Relaxed structures from a DFT study of these cases:
- (1-ethyl-1,4-cyclohexadiene)(ethylbenzene)ruthenium adsorbed on a full inhibitor layer of acetic acid (bound by AcOH + OH* → C2H3O2* + H2O; 3.4 per nm²) on amorphous SiO2 with 4.1 OH per nm²
- the reaction [C2H3O2]* + Ru(PhEt)(Et-chd) → [C2H3O2]Ru(PhEt)* + Et-chd (Ru(PhEt)(Et-chd) = (1-ethyl-1,4-cyclohexadiene)(ethylbenzene)ruthenium) at a full inhibitor layer of acetic acid (bound by AcOH + OH* → C2H3O2* + H2O; 3.4 per nm²) on amorphous SiO2 with 4.1 OH per nm²
- the reaction O-H* + Ru(PhEt)(Et-chd) → O-Ru(PhEt)(Et-chd·H)* (Ru(PhEt)(Et-chd) = (1-ethyl-1,4-cyclohexadiene)(ethylbenzene)ruthenium) at a full inhibitor layer of acetic acid (bound by AcOH + OH* → C2H3O2* + H2O; 3.4 per nm²) on amorphous SiO2 with 4.1 OH per nm²
- the reaction Ru(PhEt)(Et-chd) → Ru(PhEt)* + Et-chd (Ru(PhEt)(Et-chd) = (1-ethyl-1,4-cyclohexadiene)(ethylbenzene)ruthenium) at a full inhibitor layer of acetic acid (bound by AcOH + OH* → C2H3O2* + H2O; 3.4 per nm²) on amorphous SiO2 with 4.1 OH per nm²
- (1-ethyl-1,4-cyclohexadiene)(ethylbenzene)ruthenium adsorbed on a full inhibitor layer of acetic acid (bound by AcOH + OH* → C2H3O2* + H2O; 3.4 per nm²), less one molecule per cell, on amorphous SiO2 with 4.1 OH per nm²
- the reaction O-H* + Ru(PhEt)(Et-chd) → O-Ru(PhEt)(Et-chd·H)* (Ru(PhEt)(Et-chd) = (1-ethyl-1,4-cyclohexadiene)(ethylbenzene)ruthenium) at a full inhibitor layer of acetic acid (bound by AcOH + OH* → C2H3O2* + H2O; 3.4 per nm²), less one molecule per cell, on amorphous SiO2 with 4.1 OH per nm²
- the reaction [C2H3O2]* + Ru(PhEt)(Et-chd) → [C2H3O2]Ru(PhEt)* + Et-chd (Ru(PhEt)(Et-chd) = (1-ethyl-1,4-cyclohexadiene)(ethylbenzene)ruthenium) at a full inhibitor layer of acetic acid (bound by AcOH + OH* → C2H3O2* + H2O; 3.4 per nm²), less one molecule per cell, on amorphous SiO2 with 4.1 OH per nm²
- the reaction Ru(PhEt)(Et-chd) → Ru(PhEt)* + Et-chd (Ru(PhEt)(Et-chd) = (1-ethyl-1,4-cyclohexadiene)(ethylbenzene)ruthenium) at a full inhibitor layer of acetic acid (bound by AcOH + OH* → C2H3O2* + H2O; 3.4 per nm²), less one molecule per cell, on amorphous SiO2 with 4.1 OH per nm²

They can include metastable forms and reference structures, such as a clean host or a free molecule. Learned potentials proposed many of the starting structures, and made any amorphous part.

A slab (C24H42O64RuSi29), relaxed in r2SCAN+rVV10 with the first 34 atoms held:
160
Lattice="12.0481 0 0 -0.1842 12.0409 0 0 0 30" pbc="T T F"
H 6.495 8.504 6
H 1.397 2.37 6.221
H 5.891 4.253 6.189
H 11.44 11.547 6.235
O 0.269 11.591 6.618
O 0.771 2.226 6.933
O 8.161 3.645 7.092
H 10.633 4.226 7.212
Si 6.606 3.958 7.436
Si 6.571 8.685 7.449
Si 0.771 0.764 7.654
O 7.192 10.182 7.744
H 2.94 4.14 7.884
Si 9.444 3.98 8.027
O 5.941 2.668 8.148
O 7.549 7.546 8.092
O 5.076 8.57 8.086
O 2.237 0.405 8.21
O 6.488 5.182 8.481
O 9.145 0.083 8.704
O 11.695 0.874 8.784
O 9.067 5.368 8.81
O 3.884 10.753 8.875
O 9.703 2.679 8.951
Si 7.654 6.183 8.968
Si 7.948 10.878 9.001
Si 3.326 0.06 9.346
Si 10.2 1.178 9.301
Si 4.285 9.267 9.312
O 8.806 9.659 9.647
O 2.968 8.441 9.835
O 6.863 11.426 10.101
O 5.329 9.28 10.562
O 2.308 11.819 10.685
Si 2.999 4.301 9.327
O 3.004 5.896 9.464
O 4.471 1.164 9.662
Si 5.35 2.523 9.655
O 4.366 3.748 9.987
O 1.787 3.588 10.134
O 7.322 6.46 10.524
Si 2.846 7.022 10.581
O 6.536 2.663 10.76
O 10.339 1.105 10.906
Si 9.203 9.489 11.218
O 1.414 6.774 11.302
O 10.681 10.039 11.488
O 11.74 3.283 11.571
O 4.138 7.033 11.58
Si 1.311 3.316 11.663
O 9.015 7.978 11.745
Si 7.107 11.492 11.71
O 9.043 3.185 11.761
Si 10.457 2.372 11.926
Si 4.977 8.399 11.916
Si 7.595 2.476 11.963
Si 7.678 7.085 11.964
Si 2.016 0.295 12.135
O 7.895 0.894 12.055
O 8.193 10.385 12.095
O 1.973 1.925 12.206
O 0.338 11.813 12.374
O 6.413 7.958 12.521
O 1.759 4.567 12.621
O 5.882 11.263 12.748
Si 1.224 6.102 12.782
Si 11.411 10.62 12.809
O 4.003 9.25 12.878
O 7.979 5.938 13.052
O 2.785 11.633 13.244
O 10.728 1.826 13.411
O 7.037 2.87 13.444
O 11.762 6.061 13.398
O 0.189 9.345 13.355
O 1.96 7.235 13.699
Si 3.365 10.287 13.948
O 10.374 11.269 13.891
H 5.548 4.911 14.108
Si 1.138 8.49 14.349
H 5.102 6.573 14.448
Si 5.895 11.375 14.386
Si 10.243 0.721 14.482
Si 8.551 5.718 14.545
O 9.181 4.234 14.611
O 8.671 1.047 14.74
Si 7.322 1.928 14.745
O 6.102 0.879 14.806
C 5.183 5.578 14.893
Si 11.302 6.5 14.904
O 9.722 6.804 14.88
O 2.259 9.528 14.851
O 7.165 10.482 14.943
O 4.544 10.724 14.951
H 4.207 5.254 15.246
O 0.101 7.801 15.404
H 9.453 3.891 15.483
O 1.63 5.047 15.551
O 7.431 5.995 15.697
H 9.481 9.622 15.786
O 11.022 0.844 15.89
O 11.506 5.29 16.026
C 6.149 5.633 16.031
O 7.196 2.803 16.131
H 2.309 11.768 16.075
C 0.679 4.731 16.227
C 7.632 10.564 16.223
H 8.234 8.535 16.36
H 10.608 1.447 16.522
H 2.556 7.413 16.506
C 8.664 9.529 16.504
H 0.507 2.73 16.827
H 0.396 10.358 16.865
O 9.245 2.919 17.029
H 4.774 8.423 17.012
O 7.226 11.395 16.998
C 2.007 11.931 17.108
H 1.793 0.918 17.168
C 8.04 2.823 17.183
O 5.884 5.444 17.183
C 0.69 3.7 17.301
C 2.8 7.71 17.517
H 9.033 9.637 17.519
C 1.046 10.862 17.575
H 4.178 11.739 17.722
H 1.675 3.663 17.76
C 4.055 8.252 17.807
H 11.956 3.873 18.036
C 3.15 11.648 18.058
H 0.838 7.215 18.314
H 10.176 11.642 18.403
H 6.79 1.802 18.525
C 7.341 2.745 18.487
H 6.611 3.555 18.537
C 1.835 7.568 18.552
H 6.871 7.562 18.644
Ru 2.497 9.677 18.649
H 5.997 9.943 18.645
H 11.219 9.382 18.803
C 0.71 10.852 18.955
C 4.382 8.644 19.139
H 8.053 2.807 19.304
C 5.73 9.237 19.436
C 11.473 10.24 19.437
C 10.332 11.262 19.416
C 2.825 11.647 19.437
H 1.226 0.915 19.595
C 6.811 8.16 19.556
H 7.79 8.606 19.743
H 9.39 10.83 19.764
C 1.381 11.923 19.799
C 2.195 7.825 19.904
H 10.748 0.073 20.06
C 3.465 8.346 20.191
H 3.602 11.746 20.188
H 6.588 7.474 20.376
H 5.673 9.814 20.364
H 11.599 9.855 20.455
H 1.478 7.661 20.699
H 1.207 11.725 20.86
H 3.735 8.592 21.212

A slab (C24H42O64RuSi29), relaxed in r2SCAN+rVV10 with the first 34 atoms held:
160
Lattice="12.0481 0 0 -0.1842 12.0409 0 0 0 30" pbc="T T F"
H 6.495 8.504 6
H 1.397 2.37 6.221
H 5.891 4.253 6.189
H 11.44 11.547 6.236
O 0.269 11.591 6.618
O 0.771 2.226 6.933
O 8.161 3.645 7.092
H 10.633 4.226 7.212
Si 6.606 3.958 7.436
Si 6.571 8.685 7.449
Si 0.771 0.764 7.654
O 7.192 10.182 7.744
H 2.94 4.14 7.884
Si 9.444 3.98 8.027
O 5.941 2.668 8.148
O 7.549 7.546 8.092
O 5.076 8.57 8.086
O 2.237 0.405 8.21
O 6.488 5.182 8.481
O 9.145 0.083 8.704
O 11.695 0.874 8.784
O 9.067 5.368 8.81
O 3.884 10.753 8.875
O 9.703 2.679 8.951
Si 7.654 6.183 8.968
Si 7.948 10.878 9.001
Si 3.326 0.06 9.346
Si 10.2 1.178 9.301
Si 4.285 9.267 9.312
O 8.806 9.659 9.647
O 2.968 8.441 9.835
O 6.863 11.426 10.101
O 5.329 9.28 10.562
O 2.308 11.819 10.685
Si 2.995 4.301 9.328
O 2.99 5.896 9.47
O 4.471 1.166 9.665
Si 5.35 2.526 9.658
O 4.365 3.751 9.983
O 1.786 3.586 10.139
O 7.311 6.47 10.515
Si 2.844 7.025 10.586
O 6.529 2.67 10.774
O 10.334 1.101 10.907
Si 9.212 9.491 11.212
O 1.414 6.785 11.316
O 10.7 10.022 11.469
O 11.734 3.277 11.57
O 4.139 7.033 11.579
Si 1.305 3.316 11.667
O 9.017 7.982 11.737
Si 7.114 11.491 11.71
O 9.041 3.182 11.774
Si 10.452 2.366 11.927
Si 4.98 8.394 11.919
Si 7.588 2.48 11.979
Si 7.681 7.088 11.952
Si 2.017 0.298 12.134
O 7.887 0.898 12.053
O 8.215 10.397 12.092
O 1.971 1.927 12.21
O 0.339 11.813 12.364
O 6.419 7.956 12.522
O 1.738 4.568 12.629
Si 1.217 6.105 12.791
Si 11.426 10.606 12.787
O 5.899 11.248 12.759
O 3.994 9.25 12.875
O 8.032 5.92 12.998
O 0.219 9.341 13.336
O 2.778 11.632 13.251
O 10.731 1.816 13.411
O 11.751 6.082 13.406
O 7.051 2.861 13.471
O 1.96 7.222 13.722
Si 3.362 10.286 13.947
O 10.379 11.243 13.865
Si 1.143 8.486 14.351
Si 5.906 11.365 14.394
Si 10.254 0.693 14.466
Si 8.539 5.734 14.512
O 8.681 1.009 14.726
O 9.138 4.247 14.672
O 6.118 0.865 14.825
Si 7.345 1.913 14.763
Si 11.281 6.522 14.909
O 9.696 6.826 14.88
O 2.257 9.53 14.872
O 4.549 10.716 14.948
O 7.172 10.471 14.969
O 7.18 6.046 15.413
O 0.088 7.822 15.408
H 9.485 3.982 15.541
O 1.592 5.009 15.62
H 9.539 9.679 15.681
O 11.041 0.78 15.873
H 3.287 0.632 15.975
O 11.457 5.306 16.021
O 7.251 2.739 16.189
C 7.694 10.584 16.218
C 0.611 4.716 16.258
H 8.377 8.583 16.384
H 10.644 1.411 16.491
C 8.781 9.594 16.46
C 7.119 5.807 16.742
H 3.796 8.9 16.656
H 5.099 5.186 16.828
H 2.932 2.092 16.899
H 0.561 2.701 16.876
C 3.123 1.008 16.985
O 9.337 2.733 17.019
H 5.314 6.915 16.984
O 7.295 11.398 17.016
H 1.074 11.77 17.105
C 8.137 2.692 17.208
C 0.547 3.692 17.339
C 5.735 5.953 17.278
O 8.101 5.499 17.377
H 9.219 9.753 17.441
H 5.272 0.491 17.453
C 2.04 0.212 17.684
H 1.554 8.628 17.748
C 3.684 9.062 17.718
C 4.287 0.643 17.879
H 11.693 3.791 17.936
H 1.441 3.762 17.956
H 5.763 9.592 18.048
C 2.422 8.89 18.342
H 5.734 5.858 18.36
C 7.491 2.567 18.539
C 4.799 9.422 18.515
H 6.574 3.152 18.58
H 7.209 1.517 18.658
H 11.305 1.452 18.789
Ru 3.198 10.96 18.783
C 1.861 0.419 19.078
C 4.116 0.867 19.269
H 8.186 2.857 19.321
H -0.045 11.216 19.276
H 2.61 2.489 19.42
C 2.789 1.438 19.718
C 2.278 9.13 19.724
C 0.583 0.043 19.776
C 11.618 1.19 19.8
H 4.974 0.905 19.935
C 4.667 9.684 19.897
H 6.524 10.702 20.073
H 1.298 9.053 20.179
H 0 2.084 20.259
H 10.726 0.919 20.369
H 6.988 8.256 20.384
C 3.383 9.559 20.504
C 5.868 10.09 20.699
H 2.698 1.391 20.807
H 0.622 11.778 20.805
C 6.638 8.873 21.215
H 5.549 10.714 21.538
H 3.265 9.754 21.563
H 6.001 8.25 21.846
H 7.507 9.175 21.8

A slab (C8H20O64Si29), relaxed in r2SCAN+rVV10 with the first 34 atoms held:
121
Lattice="12.0481 0 0 -0.1842 12.0409 0 0 0 27.5" pbc="T T F"
H 6.495 8.504 6
H 1.397 2.37 6.221
H 5.891 4.253 6.189
H 11.44 11.547 6.235
O 0.269 11.591 6.618
O 0.771 2.226 6.933
O 8.161 3.645 7.092
H 10.633 4.226 7.212
Si 6.606 3.958 7.436
Si 6.571 8.685 7.449
Si 0.771 0.764 7.654
O 7.192 10.182 7.743
H 2.94 4.14 7.884
Si 9.444 3.98 8.027
O 5.941 2.668 8.148
O 7.549 7.546 8.092
O 5.076 8.57 8.086
O 2.237 0.405 8.21
O 6.488 5.182 8.481
O 9.145 0.083 8.704
O 11.695 0.874 8.784
O 9.067 5.368 8.81
O 3.884 10.753 8.875
O 9.703 2.679 8.951
Si 7.654 6.183 8.968
Si 7.948 10.878 9
Si 3.326 0.06 9.347
Si 10.2 1.178 9.301
Si 4.285 9.267 9.312
O 8.806 9.659 9.647
O 2.968 8.441 9.835
O 6.863 11.426 10.101
O 5.329 9.28 10.562
O 2.308 11.819 10.685
Si 3.001 4.298 9.326
O 3.007 5.893 9.468
O 4.472 1.163 9.662
Si 5.351 2.522 9.655
O 4.368 3.747 9.988
O 1.789 3.577 10.127
O 7.315 6.459 10.523
Si 2.845 7.023 10.58
O 6.539 2.661 10.757
O 10.339 1.103 10.905
Si 9.2 9.485 11.218
O 1.411 6.777 11.295
O 10.683 10.015 11.496
O 11.742 3.281 11.569
O 4.134 7.039 11.585
Si 1.313 3.313 11.657
O 9.007 7.974 11.744
Si 7.105 11.491 11.712
O 9.047 3.182 11.757
Si 10.46 2.37 11.924
Si 4.971 8.405 11.92
Si 7.599 2.474 11.959
Si 7.67 7.084 11.963
Si 2.005 0.291 12.133
O 7.898 0.893 12.052
O 8.192 10.384 12.095
O 1.97 1.921 12.207
O 0.322 11.815 12.353
O 6.407 7.959 12.523
O 1.765 4.569 12.605
Si 1.229 6.102 12.774
Si 11.416 10.612 12.807
O 5.879 11.27 12.75
O 3.999 9.257 12.889
O 7.975 5.936 13.049
O 2.75 11.617 13.255
O 10.734 1.821 13.408
O 7.042 2.868 13.438
O 11.764 6.063 13.382
O 0.218 9.358 13.365
O 1.967 7.235 13.691
O 10.375 11.261 13.887
Si 3.354 10.285 13.965
H 5.597 4.761 14.111
H 5.201 6.459 14.274
Si 1.15 8.48 14.359
Si 5.889 11.384 14.39
Si 10.244 0.713 14.474
Si 8.558 5.699 14.533
O 9.198 4.218 14.579
O 8.675 1.046 14.733
Si 7.33 1.93 14.742
O 6.105 0.889 14.81
C 5.222 5.509 14.811
Si 11.309 6.485 14.894
O 9.727 6.783 14.881
O 2.267 9.514 14.894
O 7.15 10.484 14.948
O 4.529 10.753 14.957
H 4.221 5.25 15.145
H 9.483 3.876 15.447
O 0.106 7.784 15.4
O 1.636 5.006 15.475
O 7.441 5.945 15.696
H 9.422 9.527 15.696
O 11.021 0.836 15.886
O 11.522 5.252 15.99
C 6.135 5.631 15.986
O 7.203 2.817 16.123
C 0.691 4.675 16.15
C 7.65 10.574 16.218
H 8.183 8.536 16.436
H 10.593 1.439 16.509
C 8.664 9.516 16.481
H 0.556 2.646 16.674
O 9.258 2.926 17.011
O 7.286 11.423 16.991
O 5.814 5.518 17.134
C 8.051 2.88 17.168
C 0.711 3.602 17.184
H 9.117 9.664 17.456
H 1.693 3.572 17.651
H 11.968 3.733 17.918
C 7.351 2.925 18.474
H 6.689 3.793 18.475
H 6.726 2.035 18.569
H 8.069 2.983 19.286

A slab (C8H20O64Si29), relaxed in r2SCAN+rVV10 with the first 34 atoms held:
121
Lattice="12.0481 0 0 -0.1842 12.0409 0 0 0 27.5" pbc="T T F"
H 6.495 8.504 6
H 1.397 2.37 6.221
H 5.891 4.253 6.189
H 11.44 11.547 6.235
O 0.269 11.591 6.618
O 0.771 2.226 6.933
O 8.161 3.645 7.092
H 10.633 4.226 7.212
Si 6.606 3.958 7.436
Si 6.571 8.685 7.449
Si 0.771 0.764 7.654
O 7.192 10.182 7.743
H 2.94 4.14 7.884
Si 9.444 3.98 8.027
O 5.941 2.668 8.148
O 7.549 7.546 8.092
O 5.076 8.57 8.086
O 2.237 0.405 8.21
O 6.488 5.182 8.481
O 9.145 0.083 8.704
O 11.695 0.874 8.784
O 9.067 5.368 8.81
O 3.884 10.753 8.875
O 9.703 2.679 8.951
Si 7.654 6.183 8.968
Si 7.948 10.878 9
Si 3.326 0.06 9.347
Si 10.2 1.178 9.301
Si 4.285 9.267 9.312
O 8.806 9.659 9.647
O 2.968 8.441 9.835
O 6.863 11.426 10.101
O 5.329 9.28 10.562
O 2.308 11.819 10.685
Si 3.01 4.296 9.327
O 3.03 5.892 9.45
O 4.47 1.161 9.657
Si 5.353 2.515 9.655
O 4.374 3.742 9.99
O 1.797 3.601 10.145
O 7.314 6.452 10.524
Si 2.862 7.018 10.561
O 6.533 2.63 10.765
O 10.323 1.095 10.904
O 1.41 6.791 11.246
Si 9.198 9.479 11.22
O 11.719 3.278 11.523
O 10.672 10.019 11.52
O 4.138 7.028 11.577
O 9.022 3.179 11.746
Si 1.285 3.312 11.659
O 9.009 7.964 11.738
Si 7.099 11.476 11.713
Si 10.438 2.374 11.909
Si 4.972 8.399 11.917
Si 7.588 2.452 11.973
Si 7.673 7.076 11.965
Si 1.991 0.285 12.135
O 7.893 0.871 12.089
O 8.178 10.363 12.093
O 1.948 1.921 12.206
O 0.308 11.813 12.36
O 6.405 7.947 12.524
O 1.682 4.581 12.626
Si 1.158 6.126 12.704
O 5.862 11.23 12.733
Si 11.382 10.633 12.839
O 3.979 9.231 12.88
O 7.987 5.932 13.054
O 11.675 6.168 13.257
O 2.732 11.596 13.253
O 10.712 1.861 13.396
O 7.037 2.851 13.448
O 0.178 9.372 13.41
O 1.909 7.183 13.7
O 10.334 11.302 13.897
Si 3.342 10.263 13.96
H 5.602 4.751 14.115
H 5.088 6.421 14.29
Si 1.116 8.464 14.366
Si 5.893 11.339 14.374
Si 10.29 0.772 14.509
Si 8.51 5.698 14.562
O 9.09 4.203 14.693
O 6.145 0.839 14.78
Si 7.33 1.927 14.767
C 5.185 5.472 14.821
Si 11.295 6.453 14.823
O 8.728 1.124 14.853
O 9.717 6.737 14.934
O 2.264 9.469 14.886
O 7.165 10.442 14.916
O 4.526 10.722 14.944
H 4.209 5.14 15.164
O 0.08 7.738 15.4
H 9.204 3.882 15.622
O 11.774 5.089 15.595
O 7.374 6.044 15.682
H 9.457 9.623 15.74
O 11.21 0.862 15.816
C 6.097 5.649 15.991
O 7.043 2.815 16.117
H 11.429 1.723 16.21
C 7.586 10.516 16.217
H 8.273 8.531 16.436
C 8.678 9.544 16.5
C 11.675 4.545 16.834
O 11.91 3.376 16.985
O 7.091 11.283 17.001
O 5.793 5.518 17.141
C 7.768 2.993 17.239
O 8.921 3.371 17.19
H 9.084 9.72 17.491
H 10.257 5.848 17.718
C 11.271 5.492 17.917
H 11.932 6.361 17.925
H 6.676 1.669 18.451
C 7.004 2.71 18.477
H 6.114 3.341 18.484
H 11.288 4.985 18.877
H 7.617 2.899 19.353

A slab (C8H20O64Si29), relaxed in r2SCAN+rVV10 with the first 34 atoms held:
121
Lattice="12.0481 0 0 -0.1842 12.0409 0 0 0 27.5" pbc="T T F"
H 6.495 8.504 6
H 1.397 2.37 6.221
H 5.891 4.253 6.189
H 11.44 11.547 6.235
O 0.269 11.591 6.618
O 0.771 2.226 6.933
O 8.161 3.645 7.092
H 10.633 4.226 7.212
Si 6.606 3.958 7.436
Si 6.571 8.685 7.449
Si 0.771 0.764 7.654
O 7.192 10.182 7.743
H 2.94 4.14 7.884
Si 9.444 3.98 8.027
O 5.941 2.668 8.148
O 7.549 7.546 8.092
O 5.076 8.57 8.086
O 2.237 0.405 8.21
O 6.488 5.182 8.481
O 9.145 0.083 8.704
O 11.695 0.874 8.784
O 9.067 5.368 8.81
O 3.884 10.753 8.875
O 9.703 2.679 8.951
Si 7.654 6.183 8.968
Si 7.948 10.878 9
Si 3.326 0.06 9.347
Si 10.2 1.178 9.301
Si 4.285 9.267 9.312
O 8.806 9.659 9.647
O 2.968 8.441 9.835
O 6.863 11.426 10.101
O 5.329 9.28 10.562
O 2.308 11.819 10.685
Si 3.005 4.297 9.326
O 3.019 5.893 9.449
O 4.469 1.162 9.659
Si 5.351 2.518 9.656
O 4.37 3.744 9.986
O 1.793 3.6 10.146
O 7.312 6.458 10.518
Si 2.861 7.019 10.563
O 6.524 2.636 10.773
O 10.318 1.096 10.906
Si 9.202 9.486 11.218
O 1.408 6.796 11.252
O 11.713 3.275 11.523
O 10.678 10.026 11.517
O 4.14 7.025 11.573
Si 1.28 3.311 11.659
O 9.017 7.972 11.731
Si 7.101 11.482 11.713
O 9.016 3.183 11.75
Si 10.43 2.376 11.908
Si 4.982 8.387 11.917
Si 7.578 2.461 11.983
Si 7.686 7.075 11.954
Si 1.995 0.286 12.135
O 7.886 0.879 12.088
O 8.184 10.372 12.093
O 1.947 1.922 12.207
O 0.314 11.814 12.366
O 6.418 7.939 12.519
O 1.667 4.582 12.628
Si 1.151 6.128 12.706
O 5.869 11.235 12.741
Si 11.385 10.634 12.838
O 3.989 9.227 12.879
O 8.051 5.915 13.007
O 11.666 6.179 13.263
O 2.739 11.593 13.251
O 10.699 1.871 13.401
O 0.175 9.371 13.416
O 7.038 2.853 13.465
O 1.903 7.181 13.706
O 10.337 11.304 13.895
Si 3.347 10.257 13.953
Si 1.115 8.463 14.367
Si 5.891 11.345 14.378
Si 10.284 0.773 14.506
Si 8.497 5.73 14.541
O 6.14 0.841 14.801
O 8.717 1.098 14.847
Si 7.33 1.928 14.777
O 9.016 4.232 14.768
Si 11.291 6.458 14.831
O 9.711 6.75 14.947
O 2.267 9.468 14.885
O 7.176 10.457 14.926
O 4.529 10.714 14.945
O 7.151 6.221 15.38
O 0.081 7.739 15.41
O 11.758 5.084 15.59
H 9.197 3.901 15.681
O 11.2 0.858 15.818
H 8.658 8.692 16.047
H 9.627 10.141 16.039
H 11.417 1.719 16.214
O 7.094 2.772 16.172
C 7.555 10.51 16.234
C 8.757 9.674 16.508
C 7.079 6.291 16.725
H 5.738 7.942 16.748
C 11.726 4.539 16.833
H 4.962 6.375 16.815
O -0.047 3.377 16.97
O 6.961 11.18 17.043
O 9.076 3.103 17.16
C 5.816 6.944 17.184
C 7.907 2.797 17.252
O 7.954 5.865 17.44
H 8.919 9.594 17.578
H 10.281 5.755 17.781
C 11.327 5.471 17.929
H 11.929 6.38 17.896
H 5.796 7.004 18.267
H 6.939 1.365 18.437
C 7.215 2.421 18.51
H 6.29 2.99 18.604
H 11.427 4.976 18.89
H 7.863 2.586 19.364

A slab (C24H42O64RuSi29), relaxed in r2SCAN+rVV10 with the first 34 atoms held:
160
Lattice="12.0481 0 0 -0.1842 12.0409 0 0 0 30" pbc="T T F"
H 6.495 8.504 6
H 1.397 2.37 6.221
H 5.891 4.253 6.189
H 11.44 11.547 6.235
O 0.269 11.591 6.618
O 0.771 2.226 6.933
O 8.161 3.645 7.092
H 10.633 4.226 7.212
Si 6.606 3.958 7.436
Si 6.571 8.685 7.449
Si 0.771 0.764 7.654
O 7.192 10.182 7.744
H 2.94 4.14 7.884
Si 9.444 3.98 8.027
O 5.941 2.668 8.148
O 7.549 7.546 8.092
O 5.076 8.57 8.086
O 2.237 0.405 8.21
O 6.488 5.182 8.481
O 9.145 0.083 8.704
O 11.695 0.874 8.784
O 9.067 5.368 8.81
O 3.884 10.753 8.875
O 9.703 2.679 8.951
Si 7.654 6.183 8.968
Si 7.948 10.878 9.001
Si 3.326 0.06 9.346
Si 10.2 1.178 9.301
Si 4.285 9.267 9.312
O 8.806 9.659 9.647
O 2.968 8.441 9.835
O 6.863 11.426 10.101
O 5.329 9.28 10.562
O 2.308 11.819 10.685
Si 3.007 4.29 9.324
O 3.019 5.887 9.455
O 4.469 1.161 9.657
Si 5.352 2.515 9.654
O 4.37 3.741 9.991
O 1.789 3.581 10.123
O 7.316 6.453 10.522
Si 2.853 7.019 10.559
O 6.531 2.631 10.759
O 10.321 1.094 10.902
O 1.391 6.796 11.234
Si 9.185 9.502 11.232
O 11.711 3.277 11.509
Si 1.274 3.299 11.636
O 4.128 7.028 11.577
O 10.634 10.068 11.594
O 9.017 3.183 11.734
O 9.024 7.975 11.727
Si 7.082 11.488 11.716
Si 10.429 2.37 11.911
Si 4.982 8.388 11.916
Si 7.585 2.455 11.969
Si 7.696 7.081 11.952
Si 1.976 0.275 12.13
O 7.895 0.875 12.079
O 8.13 10.347 12.102
O 1.942 1.914 12.194
O 0.303 11.805 12.381
O 6.413 7.923 12.521
O 1.694 4.577 12.589
Si 1.15 6.113 12.684
O 5.838 11.278 12.738
O 4.005 9.23 12.888
Si 11.35 10.67 12.92
O 8.051 5.93 13.022
O 2.721 11.587 13.25
O 11.682 6.105 13.284
O 10.701 1.868 13.389
O 7.014 2.861 13.433
O 0.126 9.376 13.479
H 5.774 5.464 13.554
O 1.895 7.18 13.676
Si 3.341 10.257 13.951
O 10.375 11.37 14.014
H 4.284 6.074 14.338
Si 1.101 8.447 14.371
Si 5.869 11.379 14.38
H 2.859 2.125 14.541
C 5.22 5.539 14.485
Si 8.536 5.647 14.53
Si 10.308 0.876 14.613
O 9.118 4.153 14.646
O 6.122 0.872 14.81
Si 7.312 1.961 14.769
H 4.992 4.521 14.811
O 8.697 1.159 14.854
H 2.628 4.534 14.857
Si 11.316 6.388 14.851
O 2.269 9.443 14.871
O 7.098 10.429 14.924
O 4.493 10.765 14.948
O 9.737 6.669 14.971
O 0.109 7.671 15.422
C 2.76 2.535 15.539
H 9.276 3.818 15.559
O 11.777 5.016 15.645
O 7.339 5.957 15.603
C 5.99 6.189 15.584
C 2.675 3.888 15.722
O 11.092 1.236 15.911
H 8.96 8.985 15.881
O 6.949 2.897 16.081
H 0.492 10.745 16.227
C 7.374 10.363 16.266
H 3.285 0.698 16.538
O 5.504 6.828 16.477
H 7.493 8.29 16.569
C 8.167 9.151 16.608
C 2.801 1.656 16.667
H 10.15 11.016 16.803
C 11.688 4.599 16.924
H 2.879 10.814 16.918
Ru 0.721 1.371 17.039
C 2.704 4.466 17.015
O 6.97 11.193 17.038
H 2.746 5.545 17.108
C 0.215 11.3 17.121
C 7.603 3.318 17.168
O -0.027 3.48 17.233
O 8.806 3.49 17.189
H 10.145 5.878 17.639
H 8.568 9.245 17.613
C 10.848 11.103 17.633
C 11.168 5.599 17.904
H 11.779 6.504 17.867
C 2.66 2.238 17.973
H 5.979 4.371 18.014
C 2.586 10.948 17.958
H 9.912 0.879 18.065
C 2.695 3.662 18.128
H 1.811 8.93 18.134
C 1.234 11.594 18.052
H 10.815 10.146 18.172
C 6.682 3.586 18.308
H 3.359 11.56 18.437
H 6.09 2.693 18.514
H 3.527 9.077 18.534
C 10.635 0.232 18.561
C 2.555 9.566 18.621
H 2.939 1.655 18.842
C 11.904 0.993 18.896
H 11.176 5.174 18.903
H 7.243 3.895 19.185
H 3.787 6.074 19.156
H 2.036 6.244 19.199
C 0.906 0.022 19.397
H 11.76 1.911 19.47
C 2.732 4.21 19.526
H 9.985 11.899 19.484
C 2.88 5.718 19.65
H 2.299 9.631 19.681
H 1.696 0.503 19.976
H 1.817 3.879 20.037
H 0.311 11.248 20.019
H 3.548 3.712 20.066
H 2.929 6.014 20.698
